Relaxed structures from a DFT study of Mg on Zn's site at the prismatic stacking fault on (11-20) in ZnO (P63mc)

They can include metastable forms and reference structures, such as a clean host or a free molecule. Learned potentials proposed many of the starting structures, and made any amorphous part.

A guest at one site (MgO120Zn119), relaxed in r2SCAN:
240
Lattice="10.4233 0 0 0 11.2085 0 -2.6058 0 24.4823" pbc="T T T"
Zn 0 0.933 0.694
O 3.232 0.935 0.692
Zn 5.213 0.94 0.696
O 8.444 0.934 0.696
O 0.627 4.669 0.694
Zn 2.606 4.669 0.693
O 5.839 4.671 0.697
Zn 7.818 4.671 0.696
Zn 0.001 6.538 0.694
O 3.232 6.538 0.693
Zn 5.21 6.538 0.695
O 8.445 6.539 0.695
O 0.628 10.274 0.693
Zn 2.607 10.275 0.693
O 5.836 10.275 0.691
Zn 7.815 10.275 0.694
O 0.627 1.867 2.311
Zn 2.606 1.868 2.31
O 5.839 1.868 2.315
Zn 7.818 1.869 2.314
Zn 0 3.735 2.312
O 3.233 3.737 2.312
Zn 5.211 3.736 2.314
O 8.445 3.737 2.313
O 0.627 7.472 2.312
Zn 2.606 7.473 2.311
O 5.839 7.473 2.312
Zn 7.817 7.474 2.312
Zn 0 9.34 2.311
O 3.233 9.341 2.311
Zn 5.211 9.341 2.31
O 8.444 9.342 2.312
Zn 0.001 0.933 3.929
O 3.233 0.936 3.929
Zn 5.211 0.932 3.931
O 8.445 0.935 3.931
O 0.627 4.669 3.93
Zn 2.606 4.672 3.929
O 5.839 4.67 3.931
Zn 7.818 4.672 3.93
Zn 0 6.537 3.929
O 3.233 6.54 3.929
Zn 5.212 6.538 3.929
O 8.445 6.54 3.93
O 0.627 10.273 3.929
Zn 2.606 10.276 3.929
O 5.839 10.273 3.929
Zn 7.818 10.276 3.929
O 0.628 1.865 5.548
Zn 2.606 1.872 5.547
O 5.839 1.865 5.549
Zn 7.818 1.872 5.548
Zn 0.001 3.733 5.547
O 3.234 3.74 5.548
Zn 5.212 3.733 5.548
O 8.445 3.74 5.549
O 0.628 7.469 5.548
Zn 2.606 7.476 5.547
O 5.84 7.469 5.548
Zn 7.818 7.476 5.548
Zn 0.001 9.337 5.547
O 3.234 9.344 5.548
Zn 5.212 9.337 5.547
O 8.445 9.344 5.548
Zn 0 0.924 7.161
O 3.235 0.942 7.165
Zn 5.211 0.924 7.161
O 8.447 0.942 7.165
O 0.629 4.663 7.165
Zn 2.606 4.681 7.161
O 5.841 4.663 7.165
Zn 7.817 4.681 7.161
Zn 0 6.528 7.161
O 3.235 6.547 7.165
Zn 5.211 6.528 7.161
O 8.447 6.547 7.165
O 0.629 10.267 7.165
Zn 2.606 10.285 7.161
O 5.841 10.267 7.164
Zn 7.817 10.285 7.161
O 0.64 1.859 8.777
Zn 2.616 1.878 8.792
O 5.852 1.859 8.777
Zn 7.828 1.878 8.792
Zn 0.011 3.727 8.792
O 3.246 3.746 8.777
Zn 5.222 3.727 8.792
O 8.458 3.746 8.777
O 0.64 7.463 8.777
Zn 2.616 7.482 8.792
O 5.852 7.463 8.777
Zn 7.828 7.482 8.792
Zn 0.011 9.331 8.792
Zn 5.222 9.331 8.792
O 3.246 9.35 8.777
O 8.458 9.35 8.777
Zn 0.029 0.967 10.378
O 3.27 0.994 10.385
Zn 5.24 0.967 10.378
O 8.482 0.994 10.386
O 0.664 4.61 10.386
Zn 2.635 4.638 10.378
O 5.876 4.611 10.385
Zn 7.847 4.638 10.378
Zn 0.029 6.572 10.378
O 3.27 6.599 10.385
Zn 5.241 6.572 10.378
O 8.482 6.599 10.386
O 0.664 10.215 10.386
Zn 2.635 10.242 10.378
O 5.876 10.215 10.385
Zn 7.846 10.242 10.378
O 0.664 0.994 12.249
O 5.876 0.994 12.248
O 3.27 4.611 12.248
O 8.482 4.611 12.249
O 0.664 6.598 12.249
O 5.876 6.598 12.248
O 3.27 10.215 12.249
O 8.481 10.215 12.249
Zn 2.634 0.967 12.256
Zn 7.846 0.967 12.256
Zn 0.029 4.637 12.256
Zn 5.241 4.637 12.256
Zn 2.635 6.572 12.256
Zn 7.846 6.572 12.256
Zn 0.029 10.241 12.256
Zn 5.24 10.241 12.256
Zn 0.011 1.877 13.842
Zn 5.222 1.877 13.841
Zn 2.616 3.727 13.841
Zn 7.828 3.727 13.842
Zn 0.011 7.482 13.842
Zn 5.222 7.482 13.842
Zn 2.617 9.331 13.842
Zn 7.828 9.331 13.842
O 3.246 1.859 13.856
O 8.458 1.859 13.857
O 0.64 3.745 13.857
O 5.852 3.745 13.856
O 3.246 7.463 13.857
O 8.458 7.463 13.857
O 0.64 9.35 13.857
O 5.852 9.35 13.857
O 0.629 0.942 15.47
Zn 2.605 0.923 15.472
O 5.842 0.942 15.468
Zn 7.818 0.923 15.473
Zn 0 4.681 15.473
O 3.236 4.663 15.468
Zn 5.212 4.681 15.472
O 8.447 4.662 15.469
O 0.629 6.546 15.47
Zn 2.606 6.529 15.473
O 5.841 6.546 15.469
Zn 7.817 6.528 15.473
Zn 0 10.285 15.474
O 3.235 10.266 15.47
Zn 5.211 10.285 15.473
O 8.447 10.266 15.47
Zn 0.001 1.871 17.089
O 3.234 1.865 17.083
Zn 5.213 1.871 17.084
O 8.445 1.864 17.086
O 0.628 3.739 17.086
Zn 2.606 3.733 17.084
O 5.84 3.739 17.085
Zn 7.818 3.732 17.087
Zn 0.001 7.475 17.087
O 3.233 7.47 17.086
Zn 5.212 7.476 17.086
O 8.445 7.469 17.086
O 0.628 9.343 17.086
Zn 2.606 9.338 17.089
O 5.839 9.344 17.086
Zn 7.818 9.337 17.087
O 0.627 0.936 18.707
Zn 2.608 0.938 18.703
O 5.838 0.935 18.702
Zn 7.817 0.931 18.705
O -1.979 4.668 18.705
Zn 0 4.67 18.706
O 3.234 4.669 18.702
Zn 5.212 4.672 18.703
O 0.626 6.539 18.705
Zn 2.605 6.537 18.704
O 5.84 6.54 18.703
Zn 7.818 6.536 18.705
O -1.978 10.272 18.705
Zn 0.002 10.276 18.706
O 3.231 10.274 18.707
Zn 5.21 10.275 18.705
O -1.984 1.865 20.325
Zn -0.006 1.864 20.33
O 3.228 1.864 20.327
Zn 5.206 1.873 20.314
O 0.626 3.733 20.323
Zn 2.608 3.733 20.316
O 5.838 3.738 20.321
Zn 7.817 3.735 20.323
O -1.979 7.471 20.323
Zn 0 7.473 20.324
O 3.233 7.467 20.322
Zn 5.212 7.47 20.322
O 0.626 9.341 20.324
Zn 2.608 9.334 20.327
O 5.838 9.339 20.321
Zn 7.817 9.339 20.322
O 0.644 0.933 21.941
Mg 2.614 0.933 21.941
O 5.821 0.934 21.94
Zn 7.801 0.933 21.94
O -1.978 4.669 21.941
Zn 0.001 4.669 21.941
O 3.231 4.665 21.941
Zn 5.209 4.669 21.94
O 0.627 6.537 21.941
Zn 2.605 6.533 21.94
O 5.839 6.537 21.941
Zn 7.818 6.536 21.941
O -1.983 10.276 21.94
Zn -0.005 10.282 21.94
O 3.228 10.279 21.94
Zn 5.205 10.265 21.94
O -1.984 1.866 23.556
Zn -0.006 1.863 23.551
O 3.228 1.864 23.554
Zn 5.206 1.873 23.567
O 0.626 3.733 23.559
Zn 2.607 3.733 23.565
O 5.838 3.738 23.559
Zn 7.817 3.735 23.558
O -1.979 7.472 23.558
Zn 0 7.473 23.557
O 3.233 7.468 23.558
Zn 5.212 7.47 23.559
O 0.626 9.341 23.556
Zn 2.607 9.335 23.553
O 5.838 9.339 23.559
Zn 7.817 9.34 23.559

A guest at one site (MgO120Zn119), relaxed in r2SCAN:
240
Lattice="10.4233 0 0 0 11.2085 0 -2.6058 0 24.4823" pbc="T T T"
Zn 0 0.934 0.695
O 3.233 0.935 0.692
Zn 5.214 0.929 0.689
O 8.445 0.933 0.695
O 0.623 4.668 0.692
Zn 2.601 4.667 0.687
O 5.835 4.667 0.69
Zn 7.812 4.675 0.702
Zn 0 6.538 0.694
O 3.233 6.536 0.694
Zn 5.214 6.536 0.701
O 8.445 6.54 0.695
O 0.628 10.274 0.694
Zn 2.606 10.276 0.694
O 5.84 10.271 0.694
Zn 7.819 10.273 0.695
O 0.629 1.868 2.312
Zn 2.608 1.869 2.311
O 5.837 1.869 2.309
Zn 7.816 1.869 2.312
Zn 0 3.735 2.312
O 3.233 3.738 2.31
Zn 5.214 3.742 2.314
O 8.445 3.737 2.314
O 0.628 7.472 2.312
Zn 2.607 7.472 2.311
O 5.84 7.473 2.315
Zn 7.819 7.474 2.314
Zn 0.002 9.34 2.312
O 3.233 9.341 2.312
Zn 5.211 9.34 2.313
O 8.446 9.342 2.314
Zn 0.001 0.933 3.929
O 3.234 0.936 3.93
Zn 5.212 0.934 3.928
O 8.445 0.937 3.93
O 0.628 4.669 3.93
Zn 2.607 4.672 3.928
O 5.84 4.67 3.933
Zn 7.819 4.672 3.932
Zn 0.001 6.537 3.93
O 3.234 6.54 3.93
Zn 5.212 6.538 3.932
O 8.446 6.54 3.931
O 0.628 10.274 3.93
Zn 2.607 10.276 3.929
O 5.84 10.274 3.93
Zn 7.818 10.277 3.93
O 0.628 1.865 5.548
Zn 2.607 1.872 5.547
O 5.84 1.865 5.548
Zn 7.819 1.872 5.548
Zn 0.002 3.733 5.548
O 3.234 3.74 5.548
Zn 5.212 3.733 5.549
O 8.446 3.74 5.55
O 0.628 7.47 5.549
Zn 2.607 7.476 5.548
O 5.84 7.47 5.55
Zn 7.819 7.477 5.549
Zn 0.001 9.338 5.548
O 3.234 9.344 5.548
Zn 5.213 9.338 5.548
O 8.446 9.345 5.549
Zn 0 0.924 7.161
O 3.236 0.943 7.165
Zn 5.212 0.924 7.161
O 8.448 0.943 7.165
O 0.63 4.663 7.165
Zn 2.606 4.681 7.161
O 5.842 4.663 7.166
Zn 7.818 4.682 7.162
Zn 0.001 6.528 7.162
O 3.236 6.547 7.165
Zn 5.212 6.528 7.162
O 8.448 6.547 7.166
O 0.63 10.267 7.165
Zn 2.606 10.286 7.161
O 5.842 10.267 7.166
Zn 7.818 10.286 7.162
O 0.641 1.859 8.778
Zn 2.617 1.878 8.792
O 5.852 1.859 8.778
Zn 7.829 1.878 8.793
Zn 0.011 3.727 8.793
O 3.246 3.746 8.777
Zn 5.223 3.727 8.793
O 8.458 3.746 8.778
O 0.641 7.464 8.778
Zn 2.617 7.483 8.793
O 5.852 7.464 8.778
Zn 7.829 7.483 8.793
Zn 0.011 9.332 8.793
Zn 5.223 9.332 8.793
O 3.246 9.35 8.777
O 8.458 9.35 8.778
Zn 0.029 0.968 10.379
O 3.27 0.995 10.386
Zn 5.241 0.968 10.379
O 8.482 0.995 10.386
O 0.665 4.611 10.386
Zn 2.635 4.638 10.378
O 5.876 4.611 10.386
Zn 7.847 4.638 10.379
Zn 0.029 6.572 10.379
O 3.27 6.599 10.386
Zn 5.241 6.572 10.379
O 8.482 6.599 10.386
O 0.665 10.215 10.386
Zn 2.635 10.242 10.378
O 5.876 10.215 10.386
Zn 7.847 10.242 10.379
O 0.665 0.995 12.249
O 5.876 0.994 12.249
O 3.27 4.611 12.249
O 8.482 4.611 12.249
O 0.665 6.599 12.249
O 5.876 6.599 12.249
O 3.27 10.215 12.249
O 8.482 10.215 12.249
Zn 2.635 0.968 12.257
Zn 7.847 0.968 12.257
Zn 0.03 4.637 12.257
Zn 5.241 4.637 12.256
Zn 2.635 6.572 12.256
Zn 7.847 6.572 12.257
Zn 0.03 10.242 12.257
Zn 5.241 10.242 12.256
Zn 0.011 1.878 13.843
Zn 5.223 1.878 13.843
Zn 2.617 3.727 13.842
Zn 7.829 3.727 13.843
Zn 0.011 7.482 13.843
Zn 5.223 7.482 13.842
Zn 2.617 9.332 13.842
Zn 7.829 9.332 13.843
O 3.246 1.859 13.858
O 8.458 1.859 13.858
O 0.641 3.746 13.858
O 5.852 3.746 13.857
O 3.247 7.464 13.857
O 8.458 7.464 13.858
O 0.641 9.35 13.858
O 5.852 9.35 13.857
O 0.63 0.943 15.47
Zn 2.606 0.924 15.474
O 5.842 0.942 15.47
Zn 7.818 0.924 15.474
Zn 0.001 4.681 15.474
O 3.236 4.663 15.469
Zn 5.212 4.681 15.473
O 8.448 4.663 15.47
O 0.63 6.547 15.47
Zn 2.606 6.528 15.473
O 5.842 6.547 15.47
Zn 7.818 6.528 15.474
Zn 0.001 10.286 15.474
O 3.236 10.267 15.47
Zn 5.212 10.286 15.473
O 8.448 10.267 15.47
Zn 0.001 1.872 17.088
O 3.234 1.865 17.087
Zn 5.213 1.872 17.087
O 8.446 1.865 17.087
O 0.628 3.74 17.088
Zn 2.607 3.733 17.086
O 5.841 3.74 17.085
Zn 7.819 3.733 17.088
Zn 0.001 7.476 17.088
O 3.235 7.47 17.086
Zn 5.213 7.477 17.087
O 8.446 7.469 17.087
O 0.629 9.344 17.087
Zn 2.607 9.338 17.087
O 5.84 9.345 17.086
Zn 7.819 9.337 17.088
O 0.628 0.936 18.706
Zn 2.606 0.934 18.708
O 5.84 0.936 18.705
Zn 7.818 0.933 18.706
O -1.978 4.669 18.706
Zn 0.001 4.672 18.708
O 3.234 4.67 18.703
Zn 5.213 4.672 18.703
O 0.628 6.54 18.705
Zn 2.606 6.538 18.703
O 5.84 6.54 18.704
Zn 7.819 6.537 18.706
O -1.978 10.273 18.705
Zn 0.001 10.276 18.706
O 3.234 10.274 18.705
Zn 5.212 10.277 18.705
O -1.977 1.868 20.324
Zn 0.002 1.869 20.324
O 3.231 1.869 20.326
Zn 5.21 1.869 20.323
O 0.627 3.738 20.325
Zn 2.608 3.742 20.322
O 5.839 3.737 20.321
Zn 7.818 3.735 20.323
O -1.978 7.471 20.323
Zn 0.001 7.472 20.325
O 3.234 7.473 20.32
Zn 5.213 7.474 20.322
O 0.627 9.341 20.324
Zn 2.605 9.34 20.322
O 5.84 9.341 20.322
Zn 7.819 9.34 20.323
O 0.627 0.935 21.943
Zn 2.608 0.929 21.946
O 5.839 0.933 21.94
Zn 7.818 0.934 21.941
O -1.983 4.668 21.944
Zn -0.005 4.666 21.948
O 3.229 4.667 21.946
Zn 5.206 4.675 21.933
O 0.627 6.536 21.941
Zn 2.608 6.536 21.934
O 5.839 6.54 21.94
Zn 7.818 6.538 21.941
O -1.978 10.274 21.941
Zn 0.001 10.276 21.942
O 3.234 10.27 21.941
Zn 5.213 10.273 21.94
O -1.983 1.871 23.559
Zn -0.005 1.876 23.559
O 3.229 1.873 23.559
Zn 5.207 1.859 23.559
O 0.644 3.736 23.559
Mg 2.614 3.736 23.559
O 5.822 3.736 23.559
Zn 7.802 3.736 23.559
O -1.977 7.472 23.559
Zn 0.002 7.472 23.559
O 3.232 7.467 23.559
Zn 5.21 7.472 23.559
O 0.628 9.34 23.559
Zn 2.606 9.336 23.559
O 5.839 9.34 23.559
Zn 7.818 9.339 23.559
